Relaxed surfaces of Mg2Sc3TiS8 (R-3m)

Miller indices refer to the conventional cell with roughly a = 7.5 Å, c = 18.2 Å. A slab's termination, or an adsorbate's site, needn't be the most stable one. Unless it was free, the lattice is the bulk crystal's, which may come from another functional.

A (01-12) slab (8 Mg, 32 S, 12 Sc and 4 Ti atoms, net moment 4 μB), relaxed in r2SCAN with the first 26 atoms held:
56
Lattice="7.5194 0 0 0 14.9189 0 0 0 25.4911" pbc="T T F"
Sc 0 3.609 11.425
S 1.744 5.521 11.362
S 5.775 5.521 11.362
Ti 0 7.339 11.425
Sc 0 11.069 11.425
S 1.744 12.98 11.362
S 5.775 12.98 11.362
Ti 0 14.799 11.425
S 1.744 1.698 11.488
S 5.775 1.698 11.488
S 1.744 9.158 11.488
S 5.775 9.158 11.488
Mg 3.76 5.455 12.746
Mg 3.76 12.914 12.746
S 0 7.399 13.945
S 0 14.859 13.945
S 0 3.461 13.988
S 0 10.921 13.988
Sc 1.88 1.714 14.072
Sc 5.64 1.714 14.072
Sc 1.88 9.174 14.072
Sc 5.64 9.174 14.072
S 3.76 3.489 14.2
S 3.76 7.427 14.157
S 3.76 10.948 14.2
S 3.76 14.886 14.157
S 3.474 7.386 8.484
S 3.741 14.605 8.531
S 3.711 3.866 8.632
S 3.549 11.12 8.596
Mg 1.473 9.201 8.678
S 7.412 3.869 8.837
S 7.498 11.17 8.81
Sc 1.815 5.465 8.911
Sc 5.546 5.517 8.931
S 7.444 7.325 8.863
Sc 5.528 12.935 8.934
Sc 1.858 13.022 8.927
S 7.427 14.63 8.966
Mg 3.766 1.742 9.91
Mg 3.98 9.191 10.002
Mg 0.095 13.126 15.513
Mg 7.51 5.385 15.57
Ti 3.781 3.478 16.534
Ti 3.793 11.025 16.538
Sc 3.719 7.067 16.596
Sc 3.77 14.774 16.593
S 2.104 1.688 16.674
S 5.456 1.671 16.667
S 5.454 9.103 16.705
S 2.015 9.21 16.712
Mg 7.43 10.513 16.801
S 2.076 5.272 16.893
S 5.408 5.281 16.896
S 5.686 12.552 16.941
S 2.073 12.713 16.927

A (10-11) slab (8 Mg, 32 S, 12 Sc and 4 Ti atoms, net moment 4 μB), relaxed in r2SCAN:
56
Lattice="7.4595 0 0 -0.1204 12.9889 0 0 0 27.1625" pbc="T T F"
Sc 5.847 7.71 8.024
S 0.038 0.025 8.94
S 1.882 3.075 8.947
S 3.895 6.591 8.859
S 3.597 0.114 8.961
S 5.43 3.185 9.134
S 0.061 6.44 9.123
S 1.694 9.656 9.109
S 5.528 9.781 9.108
Mg 2.099 5.256 9.893
Mg 5.434 12.116 9.954
Ti 3.594 2.074 10.154
Sc 7.411 2.063 10.315
Sc 1.645 11.892 10.311
Sc 5.577 5.329 10.509
Ti 7.362 8.644 10.495
Sc 3.553 8.714 10.474
S 1.898 1.103 11.718
S 5.499 7.555 11.799
S 5.474 1.106 11.91
S 3.643 4.255 11.856
S 7.301 4.196 11.999
S 1.763 7.643 12.003
S -0.076 10.779 12.017
S 3.505 10.794 11.984
Mg 1.748 5.377 13.019
Mg 5.426 11.887 13.083
Sc 5.521 3.145 13.586
Sc 1.697 9.774 13.576
Mg 1.793 1.032 14.079
Mg 5.47 7.541 14.143
S 7.295 2.14 15.145
S 3.714 2.124 15.178
S 5.456 5.276 15.159
S 7.377 8.723 15.163
S 3.576 8.664 15.307
S 1.745 11.812 15.253
S 1.719 5.363 15.364
S 5.32 11.816 15.444
Sc 3.666 4.204 16.689
Ti 7.316 4.275 16.668
Sc 1.642 7.59 16.653
Sc 7.267 10.856 16.848
Sc 5.574 1.027 16.851
Ti 3.625 10.845 17.009
Mg 1.784 0.802 17.208
Mg 5.119 7.662 17.269
S 7.157 6.478 18.039
S 1.789 9.734 18.029
S 1.691 3.138 18.054
S 5.525 3.263 18.053
S 5.337 9.844 18.215
S 3.622 12.805 18.201
S 7.181 12.894 18.223
S 3.323 6.328 18.304
Sc 1.371 5.208 19.138

A (01-12) slab (4 Mg, 16 S, 6 Sc and 2 Ti atoms, net moment 2 μB), relaxed in r2SCAN with the first 14 atoms held:
28
Lattice="7.4595 0 0 0 7.5194 0 0 0 24.2921" pbc="T T F"
Ti 0 0 10.226
Sc 3.73 0 10.226
S 1.818 1.744 10.163
S 1.818 5.775 10.163
S 5.641 1.744 10.289
S 5.641 5.775 10.289
Mg 1.884 3.76 11.547
S 7.399 0 12.746
S 3.878 0 12.789
Sc 5.625 1.88 12.873
Sc 5.625 5.64 12.873
S 3.85 3.76 13.001
S 7.372 3.76 12.958
Mg 1.906 0 14.2
S 0.171 3.76 7.286
S 3.538 3.76 7.492
S 3.518 0 7.696
Sc 1.854 1.929 7.714
Sc 1.854 5.591 7.714
S 0.057 0 7.913
Mg 5.649 3.76 8.65
Ti 3.867 3.76 15.347
Sc 0.361 3.76 15.364
S 5.75 2.049 15.538
S 5.75 5.47 15.538
Mg 4.434 0 15.628
S 2.203 1.949 15.719
S 2.203 5.571 15.719

A (02-21) slab (8 Mg, 32 S, 12 Sc and 4 Ti atoms, net moment 4 μB), relaxed in r2SCAN with the first 19 atoms held:
56
Lattice="7.5194 0 0 -3.7597 12.3246 0 0 0 27.7204" pbc="T T F"
Mg 0 11.191 11.933
S 0 1.137 12.18
S 3.76 1.253 12.36
S -2.015 7.258 12.411
S 2.015 7.258 12.411
Ti 3.76 5.589 13.136
S 2.015 3.92 13.86
S 5.504 3.92 13.86
S 3.76 9.924 13.912
S 0 10.041 14.091
Mg 3.76 12.311 14.339
Sc 3.76 2.221 14.738
Sc -1.88 8.383 14.738
Sc 1.88 8.383 14.738
Mg 0 4.455 15.138
S 3.76 6.726 15.385
S 2.015 0.522 15.616
S 5.504 0.522 15.616
S 0 6.842 15.565
S 1.634 4.706 7.188
S 0.021 10.88 7.299
S 3.807 11.141 7.77
Mg 3.89 0.633 8.382
Sc 0.33 3.29 8.491
Sc -1.786 9.596 8.512
Sc 1.861 9.637 8.498
S 0.072 7.909 8.946
Mg 2.73 5.751 8.982
S 5.857 1.783 9.081
S 3.765 7.959 9.071
S 1.879 1.575 9.286
Ti -3.732 12.319 9.874
S 0.067 4.392 10.696
S -2.017 10.64 10.734
S 2.024 10.7 10.719
S 3.751 4.459 10.835
Mg -0.038 6.844 11.094
Sc 5.637 2.836 11.522
Sc 3.754 8.901 11.544
Sc 1.918 2.807 11.615
Ti 0.047 11.167 16.398
S 1.754 9.413 17.146
S -1.721 9.483 17.101
S -0.003 3.197 17.17
S 3.699 3.167 17.202
Mg 3.458 5.575 17.578
Sc -0.035 7.742 17.841
Mg 3.762 10.541 17.765
Sc 1.936 1.428 17.874
Sc 5.64 1.598 18.111
S 0.028 12.273 18.606
S 5.555 6.307 18.666
Ti -0.458 4.624 18.949
S 0.06 0.206 18.971
S 1.447 6.014 19.026
S 6.156 3.11 20.221

A (11-23) slab (8 Mg, 32 S, 12 Sc and 4 Ti atoms, net moment 4 μB), relaxed in r2SCAN with the first 24 atoms held:
56
Lattice="7.4595 0 0 -3.6695 12.4604 0 0 0 28.8832" pbc="T T F"
Mg 5.696 0.536 11.846
S 1.939 2.895 12.128
S 5.761 2.949 12.242
S 0.033 9.066 12.319
S 3.97 9.084 12.359
Sc -1.714 7.328 13.042
S 0.06 5.572 13.725
S 3.998 5.59 13.764
S -1.731 11.707 13.841
S 2.092 11.761 13.955
Mg 2.004 1.659 14.238
Sc 5.745 3.925 14.64
Sc 0.181 10.155 14.64
Ti 3.91 10.155 14.64
Mg 2.026 6.19 15.042
S -1.731 8.549 15.324
S 2.092 8.603 15.438
S 0.033 2.259 15.515
S 3.97 2.277 15.554
Sc 5.745 0.521 16.238
S 3.85 11.226 16.921
S 5.729 4.901 17.037
S 0.329 11.244 16.96
S 2.092 4.954 17.151
S 5.544 0.145 7.267
S 1.93 0.404 7.596
Sc 3.834 11.328 8.388
Mg 5.478 2.093 8.548
Ti 0.081 11.39 8.466
S 1.931 9.677 8.748
Sc 1.695 5.029 8.754
S 3.603 3.566 8.97
S -1.662 9.81 9.034
S -0.004 3.39 9.129
Sc 1.908 1.662 9.764
S 3.721 0.065 10.575
S -3.483 12.437 10.605
S -1.669 6.083 10.789
S 1.952 6.166 10.802
Mg 2.01 8.665 10.917
Ti 0.095 4.536 11.448
Sc -1.727 10.663 11.439
Sc 3.916 4.532 11.484
Mg 2.029 0.019 17.31
Mg -1.559 7.498 17.387
Sc 2.18 9.386 17.74
Ti 3.858 3.239 18.041
Sc 0.139 3.364 17.986
S 5.645 1.778 18.502
S 2.069 1.871 18.725
S 0.4 8.012 18.782
S 3.967 7.812 18.899
Sc 2.012 6.092 19.287
Mg 5.569 5.726 19.619
S 3.711 4.366 20.102
S 0.169 4.674 20.154

A (01-12) slab (8 Mg, 32 S, 12 Sc and 4 Ti atoms, net moment 4 μB), relaxed in r2SCAN with the first 16 atoms held:
56
Lattice="7.4595 0 0 0 15.0388 0 0 0 25.6171" pbc="T T F"
Mg 5.696 3.76 11.488
Mg 5.696 11.279 11.488
S 1.939 1.744 12.746
S 1.939 5.775 12.746
S 1.939 9.264 12.746
S 1.939 13.294 12.746
Ti 0.12 0 12.809
Sc 3.85 0 12.809
Ti 0.12 7.519 12.809
Sc 3.85 7.519 12.809
S 5.761 1.744 12.872
S 5.761 5.775 12.872
S 5.761 9.264 12.872
S 5.761 13.294 12.872
Mg 2.004 3.76 14.129
Mg 2.004 11.279 14.129
S 5.55 2.152 7.299
S 5.55 5.368 7.299
S 2.024 2.095 7.592
S 2.024 5.425 7.592
Sc 0.054 3.76 7.683
Ti 3.735 3.76 7.868
Mg 5.657 0.598 9.062
Mg 5.657 6.922 9.062
S 0.191 11.279 9.962
S 3.677 11.279 10.021
Sc 1.909 1.776 10.135
S 0.203 3.76 10.145
Sc 1.909 5.743 10.135
S 3.669 3.76 10.186
S 0.185 7.597 10.202
S 3.676 7.599 10.211
S 0.185 14.961 10.202
S 3.676 14.959 10.211
Sc 1.922 9.547 10.319
Sc 1.922 13.011 10.319
Sc 5.778 9.547 15.298
Sc 5.778 13.011 15.298
S 4.031 3.76 15.431
S 0.056 7.597 15.415
S 4.024 7.599 15.406
S 0.056 14.961 15.415
S 4.024 14.959 15.406
Sc 5.792 1.776 15.482
S 0.038 3.76 15.472
Sc 5.792 5.743 15.482
S 4.023 11.279 15.596
S 0.05 11.279 15.655
Mg 2.043 0.598 16.555
Mg 2.043 6.922 16.555
Ti 3.966 3.76 17.749
Sc 0.187 3.76 17.934
S 5.677 2.095 18.025
S 5.677 5.425 18.025
S 2.15 2.152 18.318
S 2.15 5.368 18.318

A (01-12) slab (8 Mg, 32 S, 12 Sc and 4 Ti atoms, net moment 4 μB), relaxed in r2SCAN with the first 16 atoms held:
56
Lattice="7.4595 0 0 0 15.0388 0 0 0 25.6171" pbc="T T F"
Mg 5.696 3.76 11.488
Mg 5.696 11.279 11.488
S 1.939 1.744 12.746
S 1.939 5.775 12.746
S 1.939 9.264 12.746
S 1.939 13.294 12.746
Ti 0.12 0 12.809
Sc 3.85 0 12.809
Ti 0.12 7.519 12.809
Sc 3.85 7.519 12.809
S 5.761 1.744 12.872
S 5.761 5.775 12.872
S 5.761 9.264 12.872
S 5.761 13.294 12.872
Mg 2.004 3.76 14.129
Mg 2.004 11.279 14.129
S 5.582 2.133 7.287
S 5.582 5.387 7.287
S 2 2.082 7.588
S 2 5.437 7.588
Sc 0.063 3.76 7.673
Ti 3.768 3.76 7.793
Mg 5.671 0.628 9.083
Mg 5.671 6.891 9.083
S 0.2 11.279 9.961
S 3.682 11.279 10.032
Sc 1.95 1.806 10.09
S 0.214 3.76 10.148
Sc 1.95 5.713 10.09
S 3.688 3.76 10.168
S 0.192 7.583 10.245
S 3.687 7.606 10.21
S 0.192 14.975 10.245
S 3.687 14.952 10.21
Sc 1.932 9.545 10.313
Sc 1.932 13.014 10.313
Sc 5.768 9.545 15.304
Sc 5.768 13.014 15.304
S 4.012 3.76 15.449
S 0.048 7.583 15.372
S 4.014 7.606 15.407
S 0.048 14.975 15.372
S 4.014 14.952 15.407
Sc 5.75 1.806 15.527
S 0.027 3.76 15.469
Sc 5.75 5.713 15.527
S 4.019 11.279 15.586
S 0.041 11.279 15.657
Mg 2.029 0.628 16.534
Mg 2.029 6.891 16.534
Ti 3.932 3.76 17.824
Sc 0.178 3.76 17.944
S 5.7 2.082 18.03
S 5.7 5.437 18.03
S 2.118 2.133 18.33
S 2.118 5.387 18.33
